Relaxed structures: InAs0.0625P0.9375/In0.625Al0.375P0.6875Sb0.3125 on InAs(110)

Each layer is strained to the substrate's lattice, and an alloy is one quasirandom cell.

Bulk InAs0.0625P0.9375, strained in its (110) plane (InAs0.0625P0.9375), relaxed in r2SCAN+rVV10:
{"group": "Pmm2", "cell": {"a": 8.176, "b": 8.607, "c": 12.172}, "sites": [["As", "1a", 0, 0, 0.1274], ["In", "2e", 0.25, 0, 0.4983], ["In", "2e", 0.2546, 0, 0.9951], ["In", "2f", 0.2503, 0.5, 0.9982], ["In", "2f", 0.2508, 0.5, 0.499], ["In", "2g", 0, 0.2501, 0.7479], ["In", "2g", 0, 0.2551, 0.2512], ["In", "2h", 0.5, 0.2501, 0.248], ["In", "2h", 0.5, 0.2507, 0.7472], ["P", "1a", 0, 0, 0.6268], ["P", "1b", 0, 0.5, 0.1267], ["P", "1b", 0, 0.5, 0.6268], ["P", "1c", 0.5, 0, 0.1267], ["P", "1c", 0.5, 0, 0.6268], ["P", "1d", 0.5, 0.5, 0.1269], ["P", "1d", 0.5, 0.5, 0.627], ["P", "4i", 0.2507, 0.2509, 0.8758], ["P", "4i", 0.2512, 0.2508, 0.3779]]}

Bulk In0.625Al0.375P0.6875Sb0.3125, strained in its (110) plane (6 Al, 10 In, 11 P and 5 Sb atoms), relaxed in r2SCAN+rVV10:
32
Lattice="8.6069 0 0 0 12.172 0 0 0 8.2382" pbc="T T T"
Al 4.159 6.107 0.886
Al 0.003 0.012 1.01
Al 4.288 0.003 1.025
P 2.32 4.556 0.995
Sb 6.353 4.587 1.016
In 0.189 5.965 1.03
P 6.412 10.796 0.988
P 2.163 10.951 1.007
Al 6.417 9.31 2.884
P 0.034 1.44 2.979
In 2.215 2.954 3.043
Sb 4.337 7.66 3
P 4.272 1.338 3.078
In 6.413 2.811 3.147
Sb 8.564 7.763 3.109
In 2.187 9.438 3.089
In 0.097 0.033 5.17
Al 4.187 0.097 5.153
P 6.427 4.385 5.173
P 2.175 4.459 5.164
In 8.567 5.851 5.16
Sb 6.323 10.667 5.172
P 2.287 10.869 5.189
In 4.339 5.982 5.262
P 4.274 1.342 7.22
In 6.433 2.785 7.164
In 2.191 2.922 7.242
Sb 8.547 7.76 7.198
In 2.292 9.307 7.232
P 0.035 1.445 7.323
P 4.337 7.653 7.307
Al 6.266 9.162 7.399

A superlattice of the two layers (12 Al, 2 As, 52 In, 52 P and 10 Sb atoms), relaxed in r2SCAN:
128
Lattice="8.6069 0 0 0 12.172 0 0 0 32.8279" pbc="T T T"
P 6.406 10.573 0.937
In 8.588 12.052 0.919
P 2.195 4.558 1.04
In 4.316 6.074 1.045
P 2.176 10.658 1.038
In 4.304 12.135 0.969
P 6.424 4.541 1.056
In 0.005 5.946 1.185
As 8.595 1.482 3.034
P 4.312 1.478 3.058
In 2.203 2.986 3.07
In 6.402 3.001 3.094
P 4.301 7.6 3.101
In 2.149 9.066 3.073
In 6.453 9.068 3.055
P 8.605 7.59 3.151
P 2.154 4.537 5.128
P 6.448 4.551 5.138
In 4.299 6.022 5.14
P 2.155 10.617 5.127
P 6.45 10.615 5.116
In 4.303 12.094 5.116
In 8.606 12.073 5.147
In 0 6.019 5.172
P 4.302 1.485 7.168
P 8.605 1.487 7.174
In 2.153 2.965 7.17
In 6.451 2.962 7.16
P 0.001 7.593 7.193
P 4.299 7.587 7.175
In 2.156 9.058 7.17
In 6.447 9.056 7.168
P 2.158 4.543 9.207
P 6.447 4.551 9.179
In -0.001 6.01 9.21
In 4.302 6.024 9.21
P 2.16 10.617 9.214
P 6.444 10.615 9.219
In 4.301 12.108 9.229
In 8.605 12.07 9.201
In 6.408 3.022 11.23
P 8.605 7.577 11.237
In 2.152 9.042 11.25
P 4.305 1.5 11.288
As 8.6 1.5 11.302
In 2.192 3.013 11.27
P 4.304 7.57 11.27
In 6.453 9.052 11.269
P 2.155 4.541 13.339
P 6.446 4.541 13.289
In 4.299 6.039 13.341
In 8.604 6.033 13.283
P 2.168 10.619 13.275
P 6.439 10.605 13.327
In 4.299 12.087 13.33
In 0.006 12.044 13.386
In 6.453 2.836 15.232
P 0.018 7.702 15.252
P 0.02 1.419 15.449
P 4.3 1.392 15.442
In 2.176 2.925 15.356
P 4.263 7.619 15.401
In 6.435 9.134 15.439
In 2.157 9.181 15.387
In 0.164 6.092 17.209
Al 4.144 6.091 17.213
P 2.264 4.6 17.323
Sb 6.372 4.629 17.333
P 2.151 10.953 17.335
Al 4.294 0.028 17.422
Al 0.013 0.055 17.413
P 6.452 10.884 17.414
Al 6.42 9.351 19.246
Sb 4.343 7.689 19.311
P 4.258 1.395 19.442
P 0.043 1.493 19.352
In 2.198 3.019 19.39
Sb 8.568 7.803 19.372
In 2.196 9.473 19.435
In 6.42 2.857 19.479
In 8.568 5.9 21.446
In 0.098 0.07 21.52
Al 4.184 0.148 21.506
P 6.427 4.434 21.508
P 2.179 4.519 21.504
Sb 6.318 10.711 21.524
P 2.291 10.907 21.533
In 4.343 6.036 21.588
In 6.435 2.843 23.51
Sb 8.544 7.796 23.508
P 4.274 1.399 23.558
In 2.189 2.978 23.578
P 4.343 7.696 23.638
In 2.294 9.343 23.572
P 0.035 1.498 23.653
Al 6.268 9.205 23.737
Al 4.164 6.156 25.457
Al 4.291 0.047 25.583
Al 0.006 0.06 25.565
P 2.319 4.614 25.567
Sb 6.355 4.632 25.618
In 0.188 6.028 25.61
P 6.415 10.843 25.552
P 2.164 10.998 25.576
P 0.038 1.492 27.516
Al 6.417 9.37 27.451
P 4.27 1.378 27.626
In 2.217 2.999 27.603
Sb 4.337 7.724 27.56
Sb 8.565 7.827 27.704
In 2.19 9.505 27.674
In 6.414 2.847 27.751
In 0.095 0.105 29.7
Al 4.191 0.165 29.705
P 2.181 4.517 29.707
In 8.576 5.888 29.738
Sb 6.331 10.728 29.734
P 6.431 4.448 29.768
In 4.344 6.018 29.797
P 2.285 10.919 29.796
P 4.281 1.507 31.698
P 0.012 1.57 31.795
In 2.163 3.02 31.808
In 6.438 2.972 31.847
P 4.384 7.651 31.821
In 2.311 9.225 31.753
Sb 8.548 7.689 31.856
Al 6.288 9.115 31.876
